Relaxed structures from a DFT study of SiHCl3 adsorbed on Ni-terminated δ-Ni2Si(100) (axes b < a < c)

They can include metastable forms and reference structures, such as a clean host or a free molecule. Learned potentials proposed many of the starting structures, and made any amorphous part.

A slab (Cl3HNi48Si25), relaxed in rev-vdW-DF2 with the first 32 atoms held:
77
Lattice="10.2355 0 0 -0.551 10.2207 0 0 0 25" pbc="T T F"
Ni 0.311 1.679 6
Ni 7.85 4.234 6
Ni 5.154 6.789 6
Ni 2.457 9.344 6
Ni 4.737 0.949 6.646
Ni 2.041 3.504 6.646
Ni 9.58 6.059 6.646
Ni 6.883 8.614 6.646
Si 9.008 0.055 6.872
Si 6.311 2.61 6.872
Si 3.615 5.165 6.872
Si 0.918 7.72 6.872
Si 2.542 1.332 7.232
Si -0.155 3.887 7.232
Si 7.384 6.443 7.232
Si 4.687 8.998 7.232
Ni 8.507 2.226 7.459
Ni 5.81 4.782 7.459
Ni 3.114 7.337 7.459
Ni 0.417 9.892 7.459
Ni 6.777 0.401 8.104
Ni 4.081 2.956 8.104
Ni 1.384 5.511 8.104
Ni 8.923 8.067 8.104
Ni 0.762 2.154 8.508
Ni 8.3 4.709 8.508
Ni 5.604 7.264 8.508
Ni 2.907 9.819 8.508
Ni 9.268 0.329 9.154
Ni 6.571 2.884 9.154
Ni 3.874 5.439 9.154
Ni 1.178 7.994 9.154
Si 9.848 6.325 9.309
Si 7.131 8.886 9.258
Si 4.99 1.23 9.35
Si 2.305 3.777 9.357
Si 0.664 10.15 9.704
Si 8.733 2.467 9.788
Si 6.041 5.025 9.786
Si 3.33 7.584 9.81
Ni 2.78 1.579 9.937
Ni 0.08 4.127 9.926
Ni 7.643 6.709 9.9
Ni 4.902 9.242 9.909
Ni 4.496 3.396 10.538
Ni 1.819 5.929 10.536
Ni 7.135 0.858 10.563
Ni 9.439 8.551 10.622
Ni 7.904 4.301 11.048
Ni 0.358 1.61 11.06
Ni 5.197 6.824 11.067
Ni 2.32 9.374 11.129
Ni 9.578 6.083 11.529
Ni 6.873 8.594 11.454
Ni 4.706 0.869 11.586
Ni 1.986 3.459 11.586
Si 8.961 0 11.963
Si 2.506 1.281 12.246
Ni 8.483 2.217 12.183
Ni 5.78 4.724 12.215
Si 7.353 6.408 12.207
Ni 3.089 7.3 12.223
Si 0.852 7.693 12.247
Si 4.693 8.959 12.237
Si 6.223 2.498 12.266
Si -0.185 3.893 12.253
Si 3.537 5.073 12.278
Ni 0.331 9.901 12.719
Ni 4.025 2.885 12.882
Ni 1.335 5.492 12.889
Ni 6.814 0.326 12.957
Ni 8.84 8.026 12.998
H 7.885 7.055 13.768
Si 8.868 9.148 14.861
Cl 7.53 0.024 15.144
Cl 0.646 0.495 15.061
Cl 9.039 8.172 16.68

A slab (Cl3HNi48Si25), relaxed in rev-vdW-DF2 with the first 32 atoms held:
77
Lattice="10.2355 0 0 -0.551 10.2207 0 0 0 25" pbc="T T F"
Ni 0.311 1.679 6
Ni 7.85 4.234 6
Ni 5.154 6.789 6
Ni 2.457 9.344 6
Ni 4.737 0.949 6.646
Ni 2.041 3.504 6.646
Ni 9.58 6.059 6.646
Ni 6.883 8.614 6.646
Si 9.008 0.055 6.872
Si 6.311 2.61 6.872
Si 3.615 5.165 6.872
Si 0.918 7.72 6.872
Si 2.542 1.332 7.232
Si -0.155 3.887 7.232
Si 7.384 6.443 7.232
Si 4.687 8.998 7.232
Ni 8.507 2.226 7.459
Ni 5.81 4.782 7.459
Ni 3.114 7.337 7.459
Ni 0.417 9.892 7.459
Ni 6.777 0.401 8.104
Ni 4.081 2.956 8.104
Ni 1.384 5.511 8.104
Ni 8.923 8.067 8.104
Ni 0.762 2.154 8.508
Ni 8.3 4.709 8.508
Ni 5.604 7.264 8.508
Ni 2.907 9.819 8.508
Ni 9.268 0.329 9.154
Ni 6.571 2.884 9.154
Ni 3.874 5.439 9.154
Ni 1.178 7.994 9.154
Si 4.995 1.221 9.344
Si 2.304 3.773 9.332
Si 9.839 6.333 9.305
Si 7.138 8.894 9.324
Si 8.733 2.462 9.788
Si 6.034 5.017 9.792
Si 3.336 7.569 9.786
Si 0.638 10.125 9.79
Ni 2.775 1.577 9.922
Ni 0.078 4.135 9.906
Ni 7.613 6.691 9.899
Ni 4.919 9.241 9.928
Ni 7.186 0.853 10.537
Ni 4.503 3.394 10.542
Ni 1.799 5.928 10.577
Ni 9.32 8.505 10.576
Ni 0.351 1.715 11.045
Ni 2.497 9.389 11.038
Ni 7.884 4.265 11.058
Ni 5.193 6.83 11.051
Ni 9.551 6.04 11.522
Ni 6.873 8.588 11.548
Ni 4.718 0.927 11.576
Ni 2.017 3.484 11.561
Si 0.854 7.656 12.134
Ni 8.482 2.194 12.232
Si -0.166 3.869 12.213
Ni 5.774 4.752 12.235
Si 7.363 6.408 12.208
Ni 3.095 7.317 12.21
Ni 0.402 9.871 12.23
Si 8.399 10.202 12.207
Si 2.526 1.321 12.252
Si 6.242 2.538 12.284
Si 3.537 5.089 12.265
Si 4.677 8.984 12.253
Ni 6.747 0.359 12.893
Ni 4.038 2.917 12.901
Ni 1.342 5.48 12.96
Ni 8.886 7.985 12.979
H 8.179 8.517 14.19
Si 9.399 7.292 14.993
Cl 0.868 5.883 15.141
Cl 7.947 6.134 15.921
Cl -0.2 8.702 16.369

A slab (Cl3HNi48Si25), relaxed in rev-vdW-DF2 with the first 32 atoms held:
77
Lattice="10.2355 0 0 -0.551 10.2207 0 0 0 25" pbc="T T F"
Ni 0.311 1.679 6
Ni 7.85 4.234 6
Ni 5.154 6.789 6
Ni 2.457 9.344 6
Ni 4.737 0.949 6.646
Ni 2.041 3.504 6.646
Ni 9.58 6.059 6.646
Ni 6.883 8.614 6.646
Si 9.008 0.055 6.872
Si 6.311 2.61 6.872
Si 3.615 5.165 6.872
Si 0.918 7.72 6.872
Si 2.542 1.332 7.232
Si -0.155 3.887 7.232
Si 7.384 6.443 7.232
Si 4.687 8.998 7.232
Ni 8.507 2.226 7.459
Ni 5.81 4.782 7.459
Ni 3.114 7.337 7.459
Ni 0.417 9.892 7.459
Ni 6.777 0.401 8.104
Ni 4.081 2.956 8.104
Ni 1.384 5.511 8.104
Ni 8.923 8.067 8.104
Ni 0.762 2.154 8.508
Ni 8.3 4.709 8.508
Ni 5.604 7.264 8.508
Ni 2.907 9.819 8.508
Ni 9.268 0.329 9.154
Ni 6.571 2.884 9.154
Ni 3.874 5.439 9.154
Ni 1.178 7.994 9.154
Si 4.995 1.221 9.343
Si 2.304 3.773 9.332
Si 9.839 6.333 9.305
Si 7.138 8.894 9.325
Si 8.733 2.462 9.788
Si 6.034 5.017 9.792
Si 3.336 7.57 9.786
Si 0.639 10.126 9.79
Ni 2.775 1.577 9.922
Ni 0.078 4.135 9.907
Ni 7.613 6.69 9.899
Ni 4.92 9.241 9.928
Ni 7.186 0.853 10.537
Ni 4.503 3.395 10.541
Ni 1.8 5.929 10.576
Ni 9.32 8.506 10.576
Ni 0.352 1.716 11.044
Ni 2.497 9.389 11.037
Ni 7.884 4.265 11.057
Ni 5.194 6.83 11.05
Ni 9.551 6.04 11.522
Ni 6.873 8.588 11.549
Ni 4.718 0.927 11.575
Ni 2.017 3.485 11.561
Si 0.855 7.656 12.13
Ni 8.483 2.193 12.231
Si -0.166 3.869 12.214
Ni 5.775 4.752 12.234
Si 7.363 6.407 12.209
Ni 3.095 7.318 12.21
Ni 0.402 9.871 12.23
Si 8.399 10.201 12.209
Si 2.526 1.322 12.252
Si 6.242 2.539 12.282
Si 3.537 5.09 12.263
Si 4.677 8.984 12.254
Ni 6.747 0.36 12.893
Ni 4.039 2.917 12.9
Ni 1.342 5.48 12.958
Ni 8.888 7.983 12.98
H 8.187 8.512 14.196
Si 9.403 7.289 14.993
Cl 0.873 5.884 15.14
Cl 7.953 6.132 15.925
Cl -0.192 8.703 16.364

A slab (Cl3HNi48Si25), relaxed in rev-vdW-DF2 with the first 32 atoms held:
77
Lattice="10.2355 0 0 -0.551 10.2207 0 0 0 25" pbc="T T F"
Ni 0.311 1.679 6
Ni 7.85 4.234 6
Ni 5.154 6.789 6
Ni 2.457 9.344 6
Ni 4.737 0.949 6.646
Ni 2.041 3.504 6.646
Ni 9.58 6.059 6.646
Ni 6.883 8.614 6.646
Si 9.008 0.055 6.872
Si 6.311 2.61 6.872
Si 3.615 5.165 6.872
Si 0.918 7.72 6.872
Si 2.542 1.332 7.232
Si -0.155 3.887 7.232
Si 7.384 6.443 7.232
Si 4.687 8.998 7.232
Ni 8.507 2.226 7.459
Ni 5.81 4.782 7.459
Ni 3.114 7.337 7.459
Ni 0.417 9.892 7.459
Ni 6.777 0.401 8.104
Ni 4.081 2.956 8.104
Ni 1.384 5.511 8.104
Ni 8.923 8.067 8.104
Ni 0.762 2.154 8.508
Ni 8.3 4.709 8.508
Ni 5.604 7.264 8.508
Ni 2.907 9.819 8.508
Ni 9.268 0.329 9.154
Ni 6.571 2.884 9.154
Ni 3.874 5.439 9.154
Ni 1.178 7.994 9.154
Si 4.992 1.226 9.332
Si 2.299 3.776 9.343
Si 9.845 6.329 9.325
Si 7.142 8.888 9.305
Si 8.728 2.462 9.786
Si 6.034 5.018 9.791
Si 3.337 7.575 9.788
Si 0.639 10.126 9.79
Ni 2.774 1.579 9.922
Ni 0.076 4.133 9.928
Ni 7.619 6.685 9.9
Ni 4.922 9.244 9.907
Ni 4.496 3.402 10.541
Ni 1.813 5.944 10.537
Ni 7.172 0.839 10.576
Ni 9.34 8.487 10.576
Ni 0.354 1.722 11.037
Ni 2.492 9.387 11.044
Ni 7.889 4.276 11.05
Ni 5.183 6.825 11.057
Ni 9.553 6.048 11.549
Ni 6.866 8.585 11.522
Ni 4.72 0.925 11.561
Ni 2.021 3.483 11.575
Si 8.397 10.21 12.13
Ni 8.489 2.208 12.209
Ni 5.783 4.745 12.234
Si 7.351 6.421 12.21
Ni 3.082 7.311 12.231
Si 0.847 7.659 12.208
Si 4.67 8.986 12.214
Ni 0.398 9.876 12.23
Si 2.533 1.317 12.252
Si 6.24 2.529 12.263
Si -0.168 3.877 12.254
Si 3.548 5.093 12.281
Ni 4.044 2.913 12.9
Ni 1.345 5.48 12.893
Ni 6.749 0.358 12.958
Ni 8.842 8.028 12.98
H 9.412 7.361 14.197
Si 8.128 8.511 14.994
Cl 6.627 10.134 15.141
Cl 7.06 7.002 15.938
Cl 9.509 9.238 16.355

A slab (Cl3HNi48Si25), relaxed in rev-vdW-DF2 with the first 32 atoms held:
77
Lattice="10.2355 0 0 -0.551 10.2207 0 0 0 25" pbc="T T F"
Ni 0.311 1.679 6
Ni 7.85 4.234 6
Ni 5.154 6.789 6
Ni 2.457 9.344 6
Ni 4.737 0.949 6.646
Ni 2.041 3.504 6.646
Ni 9.58 6.059 6.646
Ni 6.883 8.614 6.646
Si 9.008 0.055 6.872
Si 6.311 2.61 6.872
Si 3.615 5.165 6.872
Si 0.918 7.72 6.872
Si 2.542 1.332 7.232
Si -0.155 3.887 7.232
Si 7.384 6.443 7.232
Si 4.687 8.998 7.232
Ni 8.507 2.226 7.459
Ni 5.81 4.782 7.459
Ni 3.114 7.337 7.459
Ni 0.417 9.892 7.459
Ni 6.777 0.401 8.104
Ni 4.081 2.956 8.104
Ni 1.384 5.511 8.104
Ni 8.923 8.067 8.104
Ni 0.762 2.154 8.508
Ni 8.3 4.709 8.508
Ni 5.604 7.264 8.508
Ni 2.907 9.819 8.508
Ni 9.268 0.329 9.154
Ni 6.571 2.884 9.154
Ni 3.874 5.439 9.154
Ni 1.178 7.994 9.154
Si 2.285 3.767 9.225
Si 5.012 1.213 9.367
Si 9.838 6.347 9.363
Si 7.14 8.896 9.379
Si 6.056 5.033 9.744
Si 3.367 7.601 9.711
Si 8.727 2.479 9.807
Si 0.655 10.125 9.807
Ni 2.793 1.583 9.897
Ni 0.078 4.157 9.888
Ni 7.624 6.691 9.929
Ni 4.921 9.246 9.968
Ni 7.199 0.841 10.542
Ni 9.313 8.511 10.538
Ni 4.638 3.359 10.627
Ni 1.81 6.089 10.609
Ni 5.148 6.794 11.005
Ni 0.332 1.702 11.071
Ni 7.788 4.285 11.094
Ni 2.486 9.22 11.096
Ni 1.998 3.479 11.412
Ni 4.664 0.923 11.613
Ni 9.61 6.003 11.614
Ni 6.836 8.562 11.615
Si 3.611 5.119 11.753
Si 2.485 1.259 12.194
Ni 8.445 2.198 12.233
Si -0.186 3.841 12.193
Si 7.393 6.414 12.239
Ni 0.365 9.828 12.221
Si 6.188 2.553 12.32
Si 0.886 7.616 12.297
Si 4.659 8.988 12.303
Si 8.366 10.193 12.319
Ni 5.753 4.803 12.544
Ni 3.155 7.234 12.654
Ni 6.723 0.38 12.9
Ni 3.864 2.968 12.938
Ni 8.907 8.006 12.9
Ni 1.495 5.354 12.987
H 3.949 8.159 13.651
Si 3.243 6.009 14.504
Cl 2.645 3.811 14.76
Cl 5.35 5.552 14.813
Cl 2.671 6.769 16.337
